Relaxed structures: Fm-3m RbCl(100) on Fm-3m BaS(100)

5 cells of RbCl(100) on 5 of BaS(100), with [03-1] along [01-3]; the film is strained by −2.5% and −2.5% in the plane and +0.6% along its normal. The learned potential PET-MAD placed the film on the substrate, for up to three pairs of terminations. DFT then relaxed up to 6 Å on each side of the interface, with the rest of the substrate held and the rest of the film rigid, and the same atoms of each slab alone.

The interface (30 Ba, 30 Cl, 30 Rb and 30 S atoms), relaxed in r2SCAN+rVV10:
120
Lattice="4.517 9.034 0 -9.034 4.517 0 0 0 50.4" pbc="T T F"
Ba -2.255 2.259 7.28
S -9.032 4.519 7.286
S -4.515 4.519 7.286
S 0.002 4.519 7.286
Ba -6.772 6.776 7.28
Ba -2.255 6.776 7.28
Ba 2.262 6.776 7.28
S -4.515 9.036 7.286
S 0.002 9.036 7.286
Ba -2.255 11.293 7.28
S -2.257 2.264 10.412
Ba -9.03 4.521 10.42
Ba -4.513 4.521 10.42
Ba 0.004 4.521 10.42
S -6.774 6.781 10.412
S -2.257 6.781 10.412
S 2.26 6.781 10.412
Ba -4.513 9.038 10.42
Ba 0.004 9.038 10.42
S -2.257 11.298 10.412
S 0 0 13.629
Ba -2.259 2.259 13.629
S -4.517 4.517 13.629
S 0 4.517 13.629
Ba -6.775 6.776 13.629
Ba -2.259 6.776 13.629
Ba 2.259 6.776 13.629
S -4.517 9.034 13.629
S 0 9.034 13.629
Ba -2.258 11.293 13.629
Ba 0 0 16.823
S -2.259 2.259 16.823
Ba -4.517 4.517 16.823
Ba 0 4.517 16.823
S -6.775 6.776 16.823
S -2.259 6.776 16.823
S 2.259 6.776 16.823
Ba -4.517 9.034 16.823
Ba 0 9.034 16.823
S -2.258 11.293 16.823
S 0.001 0.014 20.048
Ba -2.276 2.244 20.016
S -4.501 4.519 20.049
S 0.003 4.516 20.015
Ba -6.759 6.755 20.016
Ba -2.269 6.794 20.016
Ba 2.282 6.788 20.015
S -4.528 9.03 20.046
S 0.006 9.018 20.047
Ba -2.255 11.291 20.051
Ba 0.003 4.516 23.037
Ba 0.005 0.049 23.202
S -2.287 2.266 23.184
Ba -4.462 4.516 23.205
S -6.781 6.741 23.185
S -2.244 6.808 23.182
S 2.297 6.763 23.182
Ba -4.564 9.031 23.201
Ba 0.008 8.98 23.204
S -2.254 11.288 23.174
Cl -0.413 1.3 26.57
Rb -3.564 1.861 26.603
Cl -3.208 4.957 26.564
Rb -6.352 5.467 26.616
Cl 0.445 7.751 26.561
Rb -2.648 8.114 26.596
Cl -5.791 8.614 26.57
Rb -5.434 11.708 26.604
Rb 0.019 4.523 26.755
Cl -2.239 11.309 26.938
Rb -0.426 1.333 29.901
Cl -3.569 1.817 29.944
Cl 0.019 4.523 29.936
Rb -3.172 4.965 29.894
Cl -6.312 5.455 29.95
Cl 3.601 7.228 29.943
Rb 0.459 7.712 29.896
Cl -2.687 8.107 29.939
Rb -5.825 8.597 29.9
Rb -2.242 11.298 30.02
Cl -0.428 1.359 33.225
Rb -3.59 1.81 33.225
Rb 0.024 4.521 33.225
Cl -3.138 4.972 33.225
Rb -6.3 5.424 33.225
Cl 0.475 7.682 33.225
Rb -2.686 8.134 33.225
Cl -5.848 8.586 33.225
Cl -2.235 11.296 33.225
Rb -5.397 11.748 33.225
Rb -0.428 1.359 36.522
Cl -3.59 1.81 36.522
Cl 0.024 4.521 36.522
Rb -3.138 4.972 36.522
Cl -6.3 5.424 36.522
Rb 0.475 7.682 36.522
Cl -2.686 8.134 36.522
Rb -5.848 8.586 36.522
Rb -2.235 11.296 36.522
Cl -5.397 11.748 36.522
Cl -0.42 1.365 39.832
Rb -3.58 1.817 39.821
Rb 0.034 4.527 39.821
Cl -3.13 4.979 39.832
Rb -6.29 5.43 39.821
Cl 0.484 7.689 39.832
Rb -2.676 8.141 39.821
Cl -5.84 8.592 39.832
Cl -2.227 11.303 39.832
Rb -5.386 11.754 39.821
Rb -0.425 1.362 43.097
Cl -3.587 1.814 43.099
Cl 0.026 4.524 43.099
Rb -3.135 4.975 43.097
Cl -6.298 5.428 43.099
Rb 0.478 7.685 43.097
Cl -2.684 8.138 43.099
Rb -5.846 8.589 43.097
Rb -2.232 11.299 43.097
Cl -5.394 11.752 43.099

The strained slab of Fm-3m RbCl(100) alone (30 Cl and 30 Rb atoms), relaxed in r2SCAN+rVV10:
60
Lattice="4.517 9.034 0 -9.034 4.517 0 0 0 30.24" pbc="T T F"
Cl -0.424 1.368 6.895
Rb -3.586 1.82 6.901
Rb 0.028 4.528 6.895
Cl -3.133 4.984 6.899
Rb -6.294 5.431 6.908
Cl 0.48 7.694 6.895
Rb -2.681 8.143 6.908
Cl -5.844 8.595 6.906
Cl -2.229 11.305 6.896
Rb -5.391 11.757 6.895
Rb -0.416 1.361 10.168
Cl -3.576 1.812 10.166
Cl 0.037 4.524 10.158
Rb -3.123 4.973 10.174
Cl -6.286 5.425 10.172
Rb 0.491 7.683 10.171
Cl -2.673 8.137 10.169
Rb -5.836 8.587 10.18
Rb -2.22 11.297 10.168
Cl -5.382 11.751 10.163
Cl -0.423 1.356 13.472
Rb -3.585 1.808 13.472
Rb 0.028 4.518 13.472
Cl -3.134 4.97 13.472
Rb -6.295 5.422 13.472
Cl 0.48 7.68 13.472
Rb -2.682 8.132 13.472
Cl -5.844 8.583 13.472
Cl -2.23 11.294 13.472
Rb -5.392 11.745 13.472
Rb -0.423 1.356 16.769
Cl -3.585 1.808 16.769
Cl 0.028 4.518 16.769
Rb -3.134 4.97 16.769
Cl -6.295 5.422 16.769
Rb 0.48 7.68 16.769
Cl -2.682 8.132 16.769
Rb -5.844 8.583 16.769
Rb -2.23 11.294 16.769
Cl -5.392 11.745 16.769
Cl -0.415 1.363 20.079
Rb -3.575 1.814 20.068
Rb 0.038 4.525 20.068
Cl -3.125 4.976 20.079
Rb -6.285 5.428 20.068
Cl 0.488 7.687 20.079
Rb -2.672 8.138 20.068
Cl -5.836 8.59 20.079
Cl -2.222 11.3 20.079
Rb -5.382 11.752 20.068
Rb -0.421 1.359 23.344
Cl -3.583 1.812 23.346
Cl 0.031 4.522 23.346
Rb -3.131 4.973 23.344
Cl -6.293 5.425 23.346
Rb 0.483 7.683 23.344
Cl -2.679 8.136 23.346
Rb -5.841 8.586 23.344
Rb -2.227 11.297 23.344
Cl -5.39 11.749 23.346
